Relaxed structures: amorphous Sr0.7Zr0.3O1.3 on 4H-SiC

The learned potential PET-MAD made the insulator by melting and quenching. DFT then relaxed each cell, the stacks only partly.

A periodic stack with two interfaces, and hydrogen caps where the channel is cut (C120H24O64Si120Sr28Zr12), relaxed in r2SCAN:
368
Lattice="9.2284 5.328 0 -9.2284 5.328 0 0 0 50.7329" pbc="T T T"
Si -1.513 2.682 0.021
Si -4.662 7.949 0.038
Si 1.546 2.66 0.079
Si -0.051 5.339 0.077
Si 3.058 5.319 0.428
C 3.085 7.118 0.548
C 1.514 9.733 0.538
C 0.008 1.764 0.63
C -4.634 4.447 0.564
C 4.607 4.426 0.631
C 7.665 4.449 0.567
C -3.083 7.132 0.631
C 0.003 7.104 0.645
C 6.147 7.106 0.551
C 3.054 1.772 0.698
C -1.563 4.444 0.663
C 1.507 4.446 0.689
Si -3.073 1.78 2.47
Si 0.003 1.762 2.506
Si -4.613 4.439 2.468
Si -1.549 4.443 2.52
Si 7.688 4.447 2.473
Si -6.155 7.093 2.541
Si -3.077 7.105 2.504
Si -0.003 7.111 2.515
Si 3.079 7.119 2.528
Si 1.527 9.758 2.461
Si 1.526 4.436 2.585
Si 4.625 4.433 2.556
C -1.538 0.888 3.142
C 1.538 0.888 3.142
C -6.152 3.552 3.142
C -3.076 3.552 3.142
C 0 3.552 3.142
C 3.076 3.552 3.142
C 6.152 3.552 3.142
C -4.614 6.216 3.142
C -1.538 6.216 3.142
C 1.538 6.216 3.142
C 4.614 6.216 3.142
C 0 8.88 3.142
Si -1.538 0.888 5.036
Si 1.538 0.888 5.036
Si -6.152 3.552 5.036
Si -3.076 3.552 5.036
Si 0 3.552 5.036
Si 3.076 3.552 5.036
Si 6.152 3.552 5.036
Si -4.614 6.216 5.036
Si -1.538 6.216 5.036
Si 1.538 6.216 5.036
Si 4.614 6.216 5.036
Si 0 8.88 5.036
C -3.076 1.776 5.666
C 0 1.776 5.666
C 3.076 1.776 5.666
C -7.69 4.44 5.666
C -4.614 4.44 5.666
C -1.538 4.44 5.666
C 1.538 4.44 5.666
C 4.614 4.44 5.666
C 7.69 4.44 5.666
C -3.076 7.104 5.666
C 0 7.104 5.666
C 3.076 7.104 5.666
Si -3.076 1.776 7.554
Si 0 1.776 7.554
Si 3.076 1.776 7.554
Si -7.69 4.44 7.554
Si -4.614 4.44 7.554
Si -1.538 4.44 7.554
Si 1.538 4.44 7.554
Si 4.614 4.44 7.554
Si 7.69 4.44 7.554
Si -3.076 7.104 7.554
Si 0 7.104 7.554
Si 3.076 7.104 7.554
C 0 0 8.178
C -4.614 2.664 8.178
C -1.538 2.664 8.178
C 1.538 2.664 8.178
C 4.614 2.664 8.178
C -6.152 5.328 8.178
C -3.076 5.328 8.178
C 0 5.328 8.178
C 3.076 5.328 8.178
C 6.152 5.328 8.178
C -1.538 7.992 8.178
C 1.538 7.992 8.178
Si 0 0 10.071
Si -4.614 2.664 10.071
Si -1.538 2.664 10.071
Si 1.538 2.664 10.071
Si 4.614 2.664 10.071
Si -6.152 5.328 10.071
Si -3.076 5.328 10.071
Si 0 5.328 10.071
Si 3.076 5.328 10.071
Si 6.152 5.328 10.071
Si -1.538 7.992 10.071
Si 1.538 7.992 10.071
C -3.076 1.776 10.702
C 0 1.776 10.702
C 3.076 1.776 10.702
C -7.69 4.44 10.702
C -4.614 4.44 10.702
C -1.538 4.44 10.702
C 1.538 4.44 10.702
C 4.614 4.44 10.702
C 7.69 4.44 10.702
C -3.076 7.104 10.702
C 0 7.104 10.702
C 3.076 7.104 10.702
H -3.076 1.776 11.772
H 0 1.776 11.772
H 3.076 1.776 11.772
H -7.69 4.44 11.772
H -4.614 4.44 11.772
H -1.538 4.44 11.772
H 1.538 4.44 11.772
H 4.614 4.44 11.772
H 7.69 4.44 11.772
H -3.076 7.104 11.772
H 0 7.104 11.772
H 3.076 7.104 11.772
H -3.076 1.776 15.632
H 0 1.776 15.632
H 3.076 1.776 15.632
H -7.69 4.44 15.632
H -4.614 4.44 15.632
H -1.538 4.44 15.632
H 1.538 4.44 15.632
H 4.614 4.44 15.632
H 7.69 4.44 15.632
H -3.076 7.104 15.632
H 0 7.104 15.632
H 3.076 7.104 15.632
C -3.076 1.776 16.702
C 0 1.776 16.702
C 3.076 1.776 16.702
C -7.69 4.44 16.702
C -4.614 4.44 16.702
C -1.538 4.44 16.702
C 1.538 4.44 16.702
C 4.614 4.44 16.702
C 7.69 4.44 16.702
C -3.076 7.104 16.702
C 0 7.104 16.702
C 3.076 7.104 16.702
Si 0 0 17.333
Si -4.614 2.664 17.333
Si -1.538 2.664 17.333
Si 1.538 2.664 17.333
Si 4.614 2.664 17.333
Si -6.152 5.328 17.333
Si -3.076 5.328 17.333
Si 0 5.328 17.333
Si 3.076 5.328 17.333
Si 6.152 5.328 17.333
Si -1.538 7.992 17.333
Si 1.538 7.992 17.333
C 0 0 19.227
C -4.614 2.664 19.227
C -1.538 2.664 19.227
C 1.538 2.664 19.227
C 4.614 2.664 19.227
C -6.152 5.328 19.227
C -3.076 5.328 19.227
C 0 5.328 19.227
C 3.076 5.328 19.227
C 6.152 5.328 19.227
C -1.538 7.992 19.227
C 1.538 7.992 19.227
Si -3.076 1.776 19.85
Si 0 1.776 19.85
Si 3.076 1.776 19.85
Si -7.69 4.44 19.85
Si -4.614 4.44 19.85
Si -1.538 4.44 19.85
Si 1.538 4.44 19.85
Si 4.614 4.44 19.85
Si 7.69 4.44 19.85
Si -3.076 7.104 19.85
Si 0 7.104 19.85
Si 3.076 7.104 19.85
C -3.076 1.776 21.738
C 0 1.776 21.738
C 3.076 1.776 21.738
C -7.69 4.44 21.738
C -4.614 4.44 21.738
C -1.538 4.44 21.738
C 1.538 4.44 21.738
C 4.614 4.44 21.738
C 7.69 4.44 21.738
C -3.076 7.104 21.738
C 0 7.104 21.738
C 3.076 7.104 21.738
Si -1.538 0.888 22.369
Si 1.538 0.888 22.369
Si -6.152 3.552 22.369
Si -3.076 3.552 22.369
Si 0 3.552 22.369
Si 3.076 3.552 22.369
Si 6.152 3.552 22.369
Si -4.614 6.216 22.369
Si -1.538 6.216 22.369
Si 1.538 6.216 22.369
Si 4.614 6.216 22.369
Si 0 8.88 22.369
C -1.538 0.888 24.262
C 1.538 0.888 24.262
C -6.152 3.552 24.262
C -3.076 3.552 24.262
C 0 3.552 24.262
C 3.076 3.552 24.262
C 6.152 3.552 24.262
C -4.614 6.216 24.262
C -1.538 6.216 24.262
C 1.538 6.216 24.262
C 4.614 6.216 24.262
C 0 8.88 24.262
Si 1.526 4.431 24.827
Si 4.629 4.428 24.814
Si 3.082 7.128 24.831
Si -3.067 1.772 24.905
Si 0.004 1.763 24.917
Si -4.609 4.436 24.932
Si -1.542 4.447 24.896
Si 7.696 4.443 24.939
Si -6.161 7.091 24.909
Si -3.085 7.1 24.946
Si -0.007 7.12 24.915
Si 1.532 9.77 24.936
C 4.61 4.426 26.685
C 1.537 4.453 26.746
C 3.101 7.131 26.727
C 0.007 1.775 26.805
C 3.042 1.768 26.775
C -7.686 4.438 26.835
C -4.606 4.415 26.835
C 7.682 4.443 26.836
C -1.519 4.454 26.787
Si 3.095 5.354 26.816
C 0.004 7.141 26.804
C 6.167 7.083 26.776
C -3.108 7.109 26.88
Si -1.535 2.653 27.374
Si 4.518 2.688 27.44
Si 6.107 5.3 27.441
Si 0.018 5.384 27.354
Si 1.53 2.67 27.455
Si -6.143 5.332 27.473
Si -3.077 5.301 27.458
Si 4.661 7.943 27.487
Si -1.548 8.013 27.53
Si 1.577 7.991 27.464
Si 0.002 10.653 27.515
O -1.547 2.737 29.021
O 4.264 2.924 29.011
O 5.822 5.162 29.011
O 0.14 5.383 29.019
O 1.823 7.833 29.046
O 0.006 0.068 29.146
O 1.497 2.924 29.053
O -2.942 5.18 29.127
O -6.085 5.404 29.09
O 4.665 7.741 29.072
O -1.528 7.973 29.147
Sr 2.89 4.975 29.7
Zr -1.216 4.445 30.103
Sr 7.306 6.165 30.387
Sr -3.502 7.189 30.401
Sr 1.684 1.156 30.588
Sr -5.422 3.797 30.679
Sr 0.299 7.753 30.735
O -1.509 5.836 31.573
O 1.787 5.76 31.628
O -0.445 3.32 31.691
O -5.135 6.512 32.17
O 1.91 9.06 32.317
O -0.963 0.638 32.639
O -3.454 2.861 32.74
Zr 0.318 5.078 32.867
Zr -1.641 2.417 33.383
Sr -3.367 5.38 33.497
Sr 2.745 7.082 33.571
O 0.291 6.884 33.816
Sr 0.344 9.693 33.946
Sr 2.881 2.17 34.041
O -1.215 4.297 34.156
O 1.661 4.306 34.152
O -1.718 1.657 35.275
O 1.197 0.954 35.397
O -4.565 6.508 35.421
Sr 0.214 5.522 35.903
O 3.405 6.773 35.98
Sr 5.65 6.097 36.479
Zr -0.185 1.718 36.699
O -1.648 6.773 36.911
O 1.352 8.555 36.913
Zr -3.597 7.245 36.988
O 5.241 3.841 37.192
Sr -6.472 5.252 37.197
O -0.331 3.572 37.441
Zr 2.688 7.294 37.765
O 7.855 5.83 37.884
Sr -0.717 8.803 37.97
O 1.281 1.47 38.228
Sr 2.654 3.514 38.242
O -4.783 6.519 38.338
O 1.448 5.88 38.468
O 4.579 6.609 38.651
O -5.919 3.509 39.038
Sr -0.967 5.482 38.964
Sr 5.788 4.728 39.613
O -2.225 7.791 39.619
Sr -0.43 1.798 39.874
Zr -4.463 2.625 40.242
O 3.735 3.654 40.327
Sr -4.234 6.852 40.562
O -2.689 1.608 40.755
O -0.184 4.037 40.822
O -3.427 4.425 40.933
Sr 2.269 5.119 41.474
O 3.887 7.025 41.699
Zr -1.734 4.155 42.07
O -1.173 5.618 43.227
Sr 5.834 6.504 43.207
O -1.587 2.705 43.349
O 2.489 4.306 43.731
O 5.849 3.954 44.12
Sr -1.509 7.614 44.512
Sr 0.198 3.862 44.729
Zr 4.064 4.364 44.913
O 4.505 6.168 45.548
O 0.03 8.344 46.322
O -1.379 3.29 46.572
O -5.595 5.802 46.582
O -1.956 6.508 46.581
O 3.836 3.576 46.729
O 1.138 2.167 46.775
O 0.853 5.265 46.79
Sr -3.54 4.482 47.204
Sr -1.731 1.042 47.543
Sr 1.607 9.724 47.491
Zr -0.276 6.843 47.605
Zr 2.97 1.904 47.695
Sr -3.143 8.38 47.68
Sr 3.509 6.071 47.845
Zr 0.104 3.62 47.858
O 4.591 7.975 48.936
O 5.93 5.241 49
O 9.144 5.364 48.99
O 1.516 7.721 48.959
O -1.357 2.742 49.133
O -3.012 5.501 49.112
O -6.31 5.591 49.109
O -1.351 7.908 49.103
O 4.393 2.64 49.16
O 1.609 2.869 49.193
O -0.002 5.292 49.184
Si -4.583 2.7 50.564
Si 6.122 5.326 50.634
Si 9.205 5.329 50.613
Si 1.505 7.944 50.609
Si -6.186 5.358 50.706
Si -3.083 5.363 50.687
Si -1.523 7.983 50.726

A periodic stack with two interfaces, and hydrogen caps where the channel is cut (C120H24O64Si120Sr28Zr12), relaxed in r2SCAN:
368
Lattice="9.2284 5.328 0 -9.2284 5.328 0 0 0 48.4687" pbc="T T T"
Si -6.12 5.34 0.017
Si -9.192 5.343 0.061
Si -1.511 8 0.43
C 3.053 7.099 0.528
C 3.081 1.782 0.638
C -4.579 4.439 0.572
C -1.51 4.43 0.579
C 1.538 4.438 0.608
C 4.619 4.44 0.623
C -3.075 7.107 0.601
C 0.035 7.124 0.625
C 6.136 7.091 0.595
C 0.01 1.778 0.653
C -7.664 4.466 0.657
C 7.704 4.458 0.663
Si 0.009 1.781 2.517
Si 3.071 1.78 2.51
Si -7.679 4.445 2.518
Si -4.603 4.43 2.471
Si -1.533 4.429 2.474
Si 1.535 4.435 2.489
Si 4.607 4.446 2.502
Si -3.085 7.098 2.543
Si 0.018 7.101 2.542
Si 3.074 7.104 2.452
Si 6.139 7.105 2.482
Si 7.693 4.452 2.569
C -1.538 0.888 3.142
C 1.538 0.888 3.142
C -6.152 3.552 3.142
C -3.076 3.552 3.142
C 0 3.552 3.142
C 3.076 3.552 3.142
C 6.152 3.552 3.142
C -4.614 6.216 3.142
C -1.538 6.216 3.142
C 1.538 6.216 3.142
C 4.614 6.216 3.142
C 0 8.88 3.142
Si -1.538 0.888 5.036
Si 1.538 0.888 5.036
Si -6.152 3.552 5.036
Si -3.076 3.552 5.036
Si 0 3.552 5.036
Si 3.076 3.552 5.036
Si 6.152 3.552 5.036
Si -4.614 6.216 5.036
Si -1.538 6.216 5.036
Si 1.538 6.216 5.036
Si 4.614 6.216 5.036
Si 0 8.88 5.036
C -3.076 1.776 5.666
C 0 1.776 5.666
C 3.076 1.776 5.666
C -7.69 4.44 5.666
C -4.614 4.44 5.666
C -1.538 4.44 5.666
C 1.538 4.44 5.666
C 4.614 4.44 5.666
C 7.69 4.44 5.666
C -3.076 7.104 5.666
C 0 7.104 5.666
C 3.076 7.104 5.666
Si -3.076 1.776 7.554
Si 0 1.776 7.554
Si 3.076 1.776 7.554
Si -7.69 4.44 7.554
Si -4.614 4.44 7.554
Si -1.538 4.44 7.554
Si 1.538 4.44 7.554
Si 4.614 4.44 7.554
Si 7.69 4.44 7.554
Si -3.076 7.104 7.554
Si 0 7.104 7.554
Si 3.076 7.104 7.554
C 0 0 8.178
C -4.614 2.664 8.178
C -1.538 2.664 8.178
C 1.538 2.664 8.178
C 4.614 2.664 8.178
C -6.152 5.328 8.178
C -3.076 5.328 8.178
C 0 5.328 8.178
C 3.076 5.328 8.178
C 6.152 5.328 8.178
C -1.538 7.992 8.178
C 1.538 7.992 8.178
Si 0 0 10.071
Si -4.614 2.664 10.071
Si -1.538 2.664 10.071
Si 1.538 2.664 10.071
Si 4.614 2.664 10.071
Si -6.152 5.328 10.071
Si -3.076 5.328 10.071
Si 0 5.328 10.071
Si 3.076 5.328 10.071
Si 6.152 5.328 10.071
Si -1.538 7.992 10.071
Si 1.538 7.992 10.071
C -3.076 1.776 10.702
C 0 1.776 10.702
C 3.076 1.776 10.702
C -7.69 4.44 10.702
C -4.614 4.44 10.702
C -1.538 4.44 10.702
C 1.538 4.44 10.702
C 4.614 4.44 10.702
C 7.69 4.44 10.702
C -3.076 7.104 10.702
C 0 7.104 10.702
C 3.076 7.104 10.702
H -3.076 1.776 11.772
H 0 1.776 11.772
H 3.076 1.776 11.772
H -7.69 4.44 11.772
H -4.614 4.44 11.772
H -1.538 4.44 11.772
H 1.538 4.44 11.772
H 4.614 4.44 11.772
H 7.69 4.44 11.772
H -3.076 7.104 11.772
H 0 7.104 11.772
H 3.076 7.104 11.772
H -3.076 1.776 15.632
H 0 1.776 15.632
H 3.076 1.776 15.632
H -7.69 4.44 15.632
H -4.614 4.44 15.632
H -1.538 4.44 15.632
H 1.538 4.44 15.632
H 4.614 4.44 15.632
H 7.69 4.44 15.632
H -3.076 7.104 15.632
H 0 7.104 15.632
H 3.076 7.104 15.632
C -3.076 1.776 16.702
C 0 1.776 16.702
C 3.076 1.776 16.702
C -7.69 4.44 16.702
C -4.614 4.44 16.702
C -1.538 4.44 16.702
C 1.538 4.44 16.702
C 4.614 4.44 16.702
C 7.69 4.44 16.702
C -3.076 7.104 16.702
C 0 7.104 16.702
C 3.076 7.104 16.702
Si 0 0 17.333
Si -4.614 2.664 17.333
Si -1.538 2.664 17.333
Si 1.538 2.664 17.333
Si 4.614 2.664 17.333
Si -6.152 5.328 17.333
Si -3.076 5.328 17.333
Si 0 5.328 17.333
Si 3.076 5.328 17.333
Si 6.152 5.328 17.333
Si -1.538 7.992 17.333
Si 1.538 7.992 17.333
C 0 0 19.227
C -4.614 2.664 19.227
C -1.538 2.664 19.227
C 1.538 2.664 19.227
C 4.614 2.664 19.227
C -6.152 5.328 19.227
C -3.076 5.328 19.227
C 0 5.328 19.227
C 3.076 5.328 19.227
C 6.152 5.328 19.227
C -1.538 7.992 19.227
C 1.538 7.992 19.227
Si -3.076 1.776 19.85
Si 0 1.776 19.85
Si 3.076 1.776 19.85
Si -7.69 4.44 19.85
Si -4.614 4.44 19.85
Si -1.538 4.44 19.85
Si 1.538 4.44 19.85
Si 4.614 4.44 19.85
Si 7.69 4.44 19.85
Si -3.076 7.104 19.85
Si 0 7.104 19.85
Si 3.076 7.104 19.85
C -3.076 1.776 21.738
C 0 1.776 21.738
C 3.076 1.776 21.738
C -7.69 4.44 21.738
C -4.614 4.44 21.738
C -1.538 4.44 21.738
C 1.538 4.44 21.738
C 4.614 4.44 21.738
C 7.69 4.44 21.738
C -3.076 7.104 21.738
C 0 7.104 21.738
C 3.076 7.104 21.738
Si -1.538 0.888 22.369
Si 1.538 0.888 22.369
Si -6.152 3.552 22.369
Si -3.076 3.552 22.369
Si 0 3.552 22.369
Si 3.076 3.552 22.369
Si 6.152 3.552 22.369
Si -4.614 6.216 22.369
Si -1.538 6.216 22.369
Si 1.538 6.216 22.369
Si 4.614 6.216 22.369
Si 0 8.88 22.369
C -1.538 0.888 24.262
C 1.538 0.888 24.262
C -6.152 3.552 24.262
C -3.076 3.552 24.262
C 0 3.552 24.262
C 3.076 3.552 24.262
C 6.152 3.552 24.262
C -4.614 6.216 24.262
C -1.538 6.216 24.262
C 1.538 6.216 24.262
C 4.614 6.216 24.262
C 0 8.88 24.262
Si 1.533 4.446 24.798
Si -6.142 7.087 24.847
Si -3.069 1.781 24.939
Si -0.013 1.767 24.856
Si -4.61 4.43 24.948
Si -1.554 4.446 24.941
Si 4.625 4.432 24.851
Si -0.01 7.111 24.912
Si 3.077 7.117 24.883
Si -1.538 9.761 24.902
Si 1.533 9.756 24.912
Si -3.083 7.108 24.951
C 1.536 4.442 26.733
C 4.603 4.415 26.734
C -6.16 7.07 26.743
C -0.021 1.775 26.794
C -1.548 4.445 26.845
C -0.003 7.102 26.779
C 3.061 7.116 26.84
C 6.17 7.084 26.832
C -1.551 9.757 26.759
C 1.525 9.753 26.78
Si 1.541 2.643 26.948
C -4.621 4.415 26.85
C -3.118 7.126 26.868
Si 3.102 5.328 27.026
Si 6.139 5.282 27.449
Si -0.007 5.352 27.432
Si -1.533 7.997 27.45
Si -0.024 10.618 27.395
Si -1.547 2.672 27.534
Si 4.526 2.678 27.512
Si -6.18 5.291 27.47
Si -3.103 5.343 27.535
Si 1.493 8.008 27.501
Si 4.65 7.951 27.537
O 5.964 5.038 29.003
O 0.283 5.28 28.999
O 9.178 5.35 29.005
O 4.176 2.747 29.076
O -6.252 5.424 29.061
O 4.658 7.804 29.14
O -1.388 8.035 29.062
O 1.476 8.053 29.124
O -1.41 2.621 29.153
O -3.105 5.378 29.155
Sr 1.425 1.714 30.06
Zr -0.061 9.104 30.455
Sr -4.891 4.257 30.625
Sr -1.276 4.576 30.63
Sr 1.79 6.047 30.644
Sr -3.192 7.665 30.559
Sr 6.461 6.462 30.668
O 0.963 3.757 31.509
O -1.745 9.543 31.507
O -8.265 5.21 31.595
O 0.241 7.471 31.698
O -3.152 5.474 32.202
O 4.956 7.538 32.544
Sr 0.705 2.246 33.402
Sr -0.071 9.289 33.493
Sr 4.286 5.723 33.946
Sr -1.162 5.807 34.017
Sr -4.305 4.274 34.064
O -0.715 3.576 34.738
O -6.774 4.059 34.972
O -0.112 0.401 35.052
O 2.33 1.975 35.131
O 2.412 6.071 35.325
O -0.168 7.659 35.356
O -3.081 5.807 35.541
O 5.797 4.998 35.59
Sr -4.65 7.832 35.944
Sr -1.839 1.795 35.951
Zr 1.744 7.852 35.994
Zr -7.721 5.848 36.272
Sr 1.166 4 36.563
Sr -1.492 9.218 36.987
O -3.443 3.411 37.297
O 0.94 9.344 37.399
O 3.285 3.637 37.523
Zr -2.592 5.566 37.5
O 0.393 1.688 37.563
O -5.947 5.68 37.566
Sr 4.466 5.653 37.686
O 2.971 7.584 37.698
O -2.999 7.504 37.836
O -0.752 5.072 38.057
Zr -5.235 3.997 38.332
O 6.895 5.727 38.589
Sr -1.621 2.737 39.087
O -3.695 5.103 39.244
Sr 1.001 7.418 39.411
Sr -5.093 7.66 39.35
Sr -8.326 5.343 39.522
O -6.31 3.769 40.007
O 4.538 4.788 40.002
O -0.797 8.999 39.977
Zr 6.5 4.547 40.27
O -1.702 3.242 41.418
Sr -2.601 5.482 41.411
O -3.226 8.032 41.371
O 3.138 2.496 41.581
O 6.86 5.804 41.731
O 1.498 7.321 41.764
O -7.867 4.995 41.896
Sr 3.073 5.109 42.078
Zr 2.841 8.855 42.149
O -4.346 4.091 42.309
Zr -3.176 2.241 42.508
Sr -0.531 8.924 42.503
Sr 1.114 1.98 42.681
O 4.08 7.069 42.878
Zr -4.584 7.546 42.942
O -3.118 6.4 43.734
O 4.576 3.774 44.09
O 1.757 4.177 44.14
O 2.419 9.226 44.221
O -2.422 2.26 44.291
O -6.18 6.79 44.41
O -1.351 9.604 44.608
O 0.25 1.232 44.684
Sr -4.315 4.513 45.133
Sr -0.441 3.884 45.322
Sr 2.737 6.962 45.347
Zr 3.026 3.357 45.504
Zr -7.605 5.271 45.49
Zr 7.631 6.013 45.506
Sr -2.542 7.812 45.719
O 4.537 7.978 46.717
O -1.495 2.426 46.848
O 1.569 2.63 46.809
O 4.559 2.659 46.835
O 3.107 5.061 46.778
O 6.326 5.147 46.841
O -6.149 5.365 46.848
O -2.912 5.478 46.771
O 0.093 5.545 46.806
O 1.431 8.326 46.766
O 0.001 10.654 46.894
Si 4.605 7.982 48.328
Si -3.023 5.312 48.372
Si 3.074 5.29 48.412
Si 0.025 5.353 48.39
Si 1.537 8.078 48.36
Si -1.535 2.622 48.454
Si 1.535 2.659 48.458
Si 4.586 2.678 48.462
Si 6.145 5.314 48.452
